Relaxed structures: Sn(100) on V2C(110) (ζ-Fe2N structure)

The metal film is strained to fit the substrate, and the learned potential PET-MAD placed it. DFT then relaxed the substrate's upper half and the film's two nearest planes, with the rest of the film rigid.

The interface (36 C, 48 Sn and 72 V atoms), relaxed in r2SCAN+rVV10:
156
Lattice="-7.2856 4.994 0 -7.2856 -9.988 0 0 0 31.5711" pbc="T T F"
V -14.273 -4.635 5.5
V -6.988 -4.635 5.5
V -10.632 -2.856 5.5
V -3.346 -2.856 5.5
V -6.988 0.359 5.5
V -3.346 2.138 5.5
C -6.268 -6.311 5.989
C -9.911 -6.175 5.989
C -6.268 -1.317 5.989
C -9.911 -1.181 5.989
C -2.626 -1.181 5.989
C -6.268 3.677 5.989
V -8.106 -7.029 6.362
V -11.749 -5.457 6.363
V -4.463 -5.456 6.363
V -8.106 -2.035 6.362
V -4.463 -0.462 6.363
V -8.106 2.959 6.362
C -7.427 -8.739 7.144
V -9.254 -4.608 7.074
C -11.069 -3.746 7.144
C -7.427 -3.745 7.144
C -3.784 -3.746 7.144
V -12.897 -2.884 7.074
V -5.611 -2.884 7.074
V -9.254 0.386 7.074
V -1.968 0.386 7.074
C -7.427 1.249 7.144
C -3.784 1.248 7.144
V -5.611 2.11 7.074
V -10.301 -7.07 7.968
V -13.944 -5.416 7.967
V -6.658 -5.416 7.967
V -10.301 -2.076 7.968
V -3.015 -2.076 7.968
V -6.658 -0.422 7.967
V -7.798 -7.873 8.883
V -11.441 -4.612 8.883
V -4.155 -4.612 8.883
V -7.798 -2.879 8.883
V -4.155 0.382 8.883
V -7.798 2.115 8.883
V -5.213 -7.112 9.702
V -8.856 -5.373 9.702
V -5.213 -2.118 9.702
V -8.856 -0.379 9.702
V -1.571 -0.379 9.702
V -5.213 2.876 9.702
C -10.691 -6.242 9.756
C -7.049 -6.242 9.756
C -10.691 -1.248 9.756
C -7.049 -1.248 9.756
C -3.406 -1.248 9.756
C -7.048 3.746 9.756
C -8.187 -8.74 10.649
C -8.177 -3.75 10.643
C -11.834 -3.731 10.636
C -4.539 1.243 10.645
V -10.014 -7.873 10.682
V -13.66 -4.614 10.672
V -6.363 -4.625 10.711
C -4.535 -3.738 10.666
V -10.009 -2.866 10.704
V -2.724 -2.864 10.719
V -6.37 0.379 10.696
C -8.191 1.235 10.665
V -7.436 -7.106 11.535
V -11.07 -5.358 11.486
V -7.413 -2.121 11.521
V -3.777 -0.38 11.549
V -7.428 2.862 11.546
V -11.055 -0.368 11.556
V -8.658 -4.622 12.382
V -4.984 -2.852 12.432
V -12.335 -2.806 12.355
V -1.372 0.299 12.361
V -5.009 2.144 12.378
V -8.65 0.393 12.451
V -13.364 -5.366 13.144
V -9.716 -7.142 13.229
C -11.568 -6.234 13.231
V -9.707 -2.096 13.213
C -7.96 -6.209 13.326
V -6.091 -5.36 13.303
C -7.886 -1.257 13.279
C -11.56 -1.24 13.344
V -6.046 -0.311 13.289
C -7.914 3.712 13.339
V -2.422 -2.174 13.383
C -4.261 -1.251 13.35
V -10.899 -4.529 13.99
C -8.986 -8.761 14.103
C -12.768 -3.813 14.107
V -7.262 -2.958 14.118
V -7.219 -7.826 14.218
C -9.115 -3.679 14.174
C -5.397 -3.747 14.201
V -3.542 0.365 14.245
C -5.325 1.331 14.167
V -3.599 -4.638 14.331
C -9.036 1.217 14.321
V -7.209 2.113 14.292
V -8.674 -5.345 15.041
V -11.921 -2.324 14.981
V -8.114 -0.376 15.022
V -0.812 -0.241 15.004
V -4.54 2.921 14.994
V -4.936 -2.081 15.067
Sn -6.193 -5.498 16.076
Sn -9.536 -7.822 16.201
Sn -5.601 0.439 16.312
Sn -2.766 -1.079 16.629
Sn -11.139 -4.581 16.678
Sn -10.12 -1.349 16.713
Sn -7.222 -2.342 16.846
Sn -6.683 -8.459 16.909
Sn -6.392 3.562 16.855
Sn -8.504 1.303 17.194
Sn -4.292 -3.543 17.352
Sn -8.497 -5.044 17.876
Sn -6.237 -0.763 19.303
Sn -2.318 -0.486 19.601
Sn -10.364 -1.443 19.674
Sn -7.027 -8.299 19.842
Sn -11.392 -4.33 19.781
Sn -6.723 3.497 19.804
Sn -5.827 -5.403 20.012
Sn -9.508 -6.661 20.077
Sn -7.961 -3.162 20.062
Sn -4.473 1.504 20.051
Sn -4.212 -2.775 20.228
Sn -8.524 0.947 20.15
Sn -6.802 -8.167 23.012
Sn -9.23 -6.502 23.012
Sn -5.587 -5.254 23.012
Sn -11.659 -4.838 23.012
Sn -8.016 -3.589 23.012
Sn -3.159 -3.173 23.012
Sn -10.444 -1.924 23.012
Sn -5.587 -1.508 23.012
Sn -1.945 -0.26 23.012
Sn -8.016 0.156 23.012
Sn -4.373 1.405 23.012
Sn -6.802 3.07 23.012
Sn -8.623 -6.919 25.946
Sn -11.052 -5.254 25.946
Sn -6.195 -4.838 25.946
Sn -13.48 -3.589 25.946
Sn -8.623 -3.173 25.946
Sn -4.98 -1.925 25.946
Sn -11.052 -1.508 25.946
Sn -7.409 -0.26 25.946
Sn -2.552 0.156 25.946
Sn -9.837 1.405 25.946
Sn -4.98 1.821 25.946
Sn -7.409 3.486 25.946

The strained film alone (48 Sn atoms), relaxed in r2SCAN+rVV10:
48
Lattice="-7.2856 4.994 0 -7.2856 -9.988 0 0 0 31.5711" pbc="T T F"
Sn -6.068 -6.394 15.553
Sn -11.411 -5.079 16.788
Sn -7.003 -2.201 16.985
Sn -10.706 -2.061 16.956
Sn -5.076 0.305 16.972
Sn -6.946 3.221 16.955
Sn -7.182 -8.645 17.111
Sn -8.317 -5.043 17.075
Sn -8.866 0.422 17.138
Sn -10.049 -7.736 17.267
Sn -4.707 -4.207 17.26
Sn -2.654 -1.56 17.34
Sn -7.789 -3.573 19.742
Sn -5.795 -1.169 19.667
Sn -11.762 -4.756 19.776
Sn -9.236 -6.294 19.902
Sn -4.175 1.381 19.89
Sn -6.648 3.004 19.89
Sn -6.796 -7.994 19.973
Sn -5.392 -5.257 20.027
Sn -3.397 -2.878 20.024
Sn -10.32 -2.039 19.952
Sn -1.721 -0.237 20.045
Sn -8.266 0.368 20.032
Sn -6.802 -8.167 23.012
Sn -9.23 -6.502 23.012
Sn -5.587 -5.254 23.012
Sn -11.659 -4.838 23.012
Sn -8.016 -3.589 23.012
Sn -3.159 -3.173 23.012
Sn -10.444 -1.924 23.012
Sn -5.587 -1.508 23.012
Sn -1.945 -0.26 23.012
Sn -8.016 0.156 23.012
Sn -4.373 1.405 23.012
Sn -6.802 3.07 23.012
Sn -8.623 -6.919 25.946
Sn -11.052 -5.254 25.946
Sn -6.195 -4.838 25.946
Sn -13.48 -3.589 25.946
Sn -8.623 -3.173 25.946
Sn -4.98 -1.925 25.946
Sn -11.052 -1.508 25.946
Sn -7.409 -0.26 25.946
Sn -2.552 0.156 25.946
Sn -9.837 1.405 25.946
Sn -4.98 1.821 25.946
Sn -7.409 3.486 25.946

The substrate's slab alone (36 C and 72 V atoms), relaxed in r2SCAN+rVV10:
108
Lattice="-7.2856 4.994 0 -7.2856 -9.988 0 0 0 31.5711" pbc="T T F"
V -14.273 -4.635 5.5
V -6.988 -4.635 5.5
V -10.632 -2.856 5.5
V -3.346 -2.856 5.5
V -6.988 0.359 5.5
V -3.346 2.138 5.5
C -6.268 -6.311 5.989
C -9.911 -6.175 5.989
C -6.268 -1.317 5.989
C -9.911 -1.181 5.989
C -2.626 -1.181 5.989
C -6.268 3.677 5.989
V -8.106 -7.029 6.362
V -11.749 -5.457 6.363
V -4.463 -5.456 6.363
V -8.106 -2.035 6.362
V -4.463 -0.462 6.363
V -8.106 2.959 6.362
C -7.427 -8.739 7.144
V -9.254 -4.608 7.074
C -11.069 -3.746 7.144
C -7.427 -3.745 7.144
C -3.784 -3.746 7.144
V -12.897 -2.884 7.074
V -5.611 -2.884 7.074
V -9.254 0.386 7.074
V -1.968 0.386 7.074
C -7.427 1.249 7.144
C -3.784 1.248 7.144
V -5.611 2.11 7.074
V -10.301 -7.07 7.968
V -13.944 -5.416 7.967
V -6.658 -5.416 7.967
V -10.301 -2.076 7.968
V -3.015 -2.076 7.968
V -6.658 -0.422 7.967
V -7.798 -7.873 8.883
V -11.441 -4.612 8.883
V -4.155 -4.612 8.883
V -7.798 -2.879 8.883
V -4.155 0.382 8.883
V -7.798 2.115 8.883
V -5.213 -7.112 9.702
V -8.856 -5.373 9.702
V -5.213 -2.118 9.702
V -8.856 -0.379 9.702
V -1.571 -0.379 9.702
V -5.213 2.876 9.702
C -10.691 -6.242 9.756
C -7.049 -6.242 9.756
C -10.691 -1.248 9.756
C -7.049 -1.248 9.756
C -3.406 -1.248 9.756
C -7.048 3.746 9.756
C -8.194 -8.751 10.649
C -8.194 -3.757 10.649
C -11.836 -3.735 10.649
C -4.551 -3.735 10.649
C -8.194 1.237 10.649
C -4.551 1.259 10.649
V -10.016 -7.867 10.708
V -13.659 -4.618 10.709
V -6.374 -4.618 10.709
V -10.016 -2.873 10.708
V -2.731 -2.873 10.708
V -6.373 0.376 10.709
V -7.437 -7.114 11.519
V -11.079 -5.371 11.519
V -7.437 -2.12 11.519
V -11.079 -0.377 11.519
V -3.793 -0.377 11.519
V -7.437 2.874 11.519
V -8.578 -4.577 12.439
V -12.219 -2.915 12.439
V -4.934 -2.915 12.439
V -8.578 0.417 12.439
V -1.292 0.417 12.439
V -4.934 2.079 12.439
V -9.626 -7.105 13.333
C -11.451 -6.239 13.259
C -7.809 -6.246 13.259
V -13.268 -5.382 13.33
V -5.983 -5.382 13.33
V -9.626 -2.111 13.333
V -2.34 -2.111 13.333
C -7.809 -1.252 13.259
C -11.451 -1.245 13.259
C -4.166 -1.245 13.259
V -5.983 -0.388 13.33
C -7.809 3.742 13.259
V -7.123 -7.956 14.037
V -10.766 -4.532 14.04
V -3.48 -4.532 14.04
V -7.123 -2.962 14.037
V -3.48 0.462 14.04
V -7.123 2.032 14.037
C -8.961 -8.673 14.416
C -12.604 -3.815 14.416
C -5.318 -3.815 14.416
C -8.961 -3.679 14.416
C -5.318 1.179 14.416
C -8.961 1.315 14.416
V -8.24 -5.354 14.904
V -11.883 -2.14 14.903
V -4.597 -2.14 14.903
V -8.24 -0.36 14.904
V -0.954 -0.36 14.904
V -4.597 2.854 14.903

The strained film alone (48 Sn atoms), relaxed in r2SCAN+rVV10:
48
Lattice="-7.2856 4.994 0 -7.2856 -9.988 0 0 0 31.5711" pbc="T T F"
Sn -6.989 -8.444 17.23
Sn -9.417 -6.779 17.23
Sn -5.166 -5.954 17.228
Sn -11.846 -5.114 17.23
Sn -7.595 -4.289 17.228
Sn -3.346 -3.45 17.23
Sn -10.023 -2.624 17.228
Sn -5.774 -1.785 17.23
Sn -1.523 -0.959 17.228
Sn -8.203 -0.12 17.23
Sn -3.952 0.705 17.228
Sn -6.38 2.37 17.228
Sn -8.31 -7.541 20.034
Sn -10.738 -5.876 20.034
Sn -6.231 -5.218 20.037
Sn -13.167 -4.211 20.034
Sn -8.659 -3.553 20.037
Sn -4.667 -2.547 20.034
Sn -11.088 -1.888 20.037
Sn -7.095 -0.882 20.034
Sn -2.588 -0.224 20.037
Sn -9.524 0.783 20.034
Sn -5.016 1.441 20.037
Sn -7.445 3.106 20.037
Sn -6.672 -8.666 23.04
Sn -9.1 -7.002 23.04
Sn -5.457 -5.753 23.04
Sn -11.529 -5.337 23.04
Sn -7.886 -4.088 23.04
Sn -3.029 -3.672 23.04
Sn -10.314 -2.424 23.04
Sn -5.457 -2.007 23.04
Sn -1.815 -0.759 23.04
Sn -7.886 -0.343 23.04
Sn -4.243 0.906 23.04
Sn -6.672 2.57 23.04
Sn -8.493 -7.418 25.974
Sn -10.922 -5.753 25.974
Sn -6.065 -5.337 25.974
Sn -13.35 -4.088 25.974
Sn -8.493 -3.672 25.974
Sn -4.85 -2.424 25.974
Sn -10.922 -2.007 25.974
Sn -7.279 -0.759 25.974
Sn -2.422 -0.343 25.974
Sn -9.707 0.906 25.974
Sn -4.85 1.322 25.974
Sn -7.279 2.987 25.974
